Relaxed structures: Fm-3m BaF2(110) on F-43m CdS(110)

1 cell of BaF2(110) on 1 of CdS(110), with [1-10] along [1-10]; the film is strained by −4.8% and −4.8% in the plane and +4.5% along its normal. The learned potential PET-MAD placed the film on the substrate, for up to three pairs of terminations. DFT then relaxed up to 6 Å on each side of the interface, with the rest of the substrate held and the rest of the film rigid, and the same atoms of each slab alone.

The interface (9 Ba, 11 Cd, 18 F and 11 S atoms), relaxed in r2SCAN+rVV10:
49
Lattice="4.1451 0 0 0 5.862 0 0 0 56" pbc="T T F"
S 2.08 1.59 7.297
Cd 0.007 0.443 7.946
Cd 2.078 2.965 9.395
S 0.005 4.418 9.563
S 2.076 1.511 11.535
Cd 0.003 0.048 11.629
Cd 2.072 2.931 13.639
S 0 4.396 13.639
Cd 0 0 15.712
S 2.072 1.466 15.712
Cd 2.072 2.931 17.784
S 0 4.396 17.784
Cd 0 0 19.857
S 2.072 1.466 19.857
Cd 2.072 2.931 21.93
S 0 4.396 21.93
S 2.061 1.446 23.976
Cd 4.133 5.841 24.018
Cd 2.049 2.928 26.02
S 4.121 4.4 26.12
Cd 4.11 0.25 27.997
S 2.038 1.546 28.115
F 4.104 5.175 30.099
Ba 2.031 3.595 30.487
F 4.103 2.23 30.733
Ba 4.101 0.67 32.713
F 2.029 4.99 32.706
F 2.029 2.206 32.777
F 4.101 2.042 35.009
Ba 2.028 3.59 35.016
F 4.101 5.124 35.014
Ba 4.101 0.66 37.295
F 2.028 2.189 37.295
F 2.03 4.992 37.296
F 4.103 2.061 39.571
Ba 2.029 3.591 39.57
F 4.101 5.12 39.57
Ba 4.101 0.66 41.845
F 2.028 2.189 41.844
F 2.03 4.992 41.845
F 4.102 2.051 44.138
Ba 2.027 3.59 44.115
F 4.101 5.13 44.137
F 2.026 2.206 46.402
F 2.028 4.975 46.402
Ba 4.098 0.659 46.457
Ba 2.028 3.588 48.584
F 4.102 2.124 48.663
F 4.101 5.049 48.653

The strained slab of Fm-3m BaF2(110) alone (9 Ba and 18 F atoms), relaxed in r2SCAN+rVV10:
27
Lattice="4.1451 0 0 0 5.862 0 0 0 32" pbc="T T F"
F 4.096 2.128 6.908
F 4.094 5.053 6.917
Ba 2.021 3.592 6.986
Ba 4.092 0.663 9.113
F 2.02 2.21 9.168
F 2.021 4.979 9.168
F 4.095 2.055 11.433
F 4.094 5.134 11.433
Ba 2.021 3.595 11.454
Ba 4.095 0.663 13.725
F 2.022 2.193 13.725
F 2.024 4.996 13.726
F 4.096 2.065 16
Ba 2.022 3.594 16
F 4.094 5.124 15.999
Ba 4.095 0.663 18.275
F 2.022 2.193 18.274
F 2.024 4.996 18.275
Ba 2.021 3.594 20.544
F 4.095 2.055 20.567
F 4.094 5.133 20.567
F 2.02 2.21 22.832
F 2.022 4.978 22.832
Ba 4.092 0.663 22.887
Ba 2.022 3.591 25.014
F 4.096 2.128 25.092
F 4.094 5.052 25.083
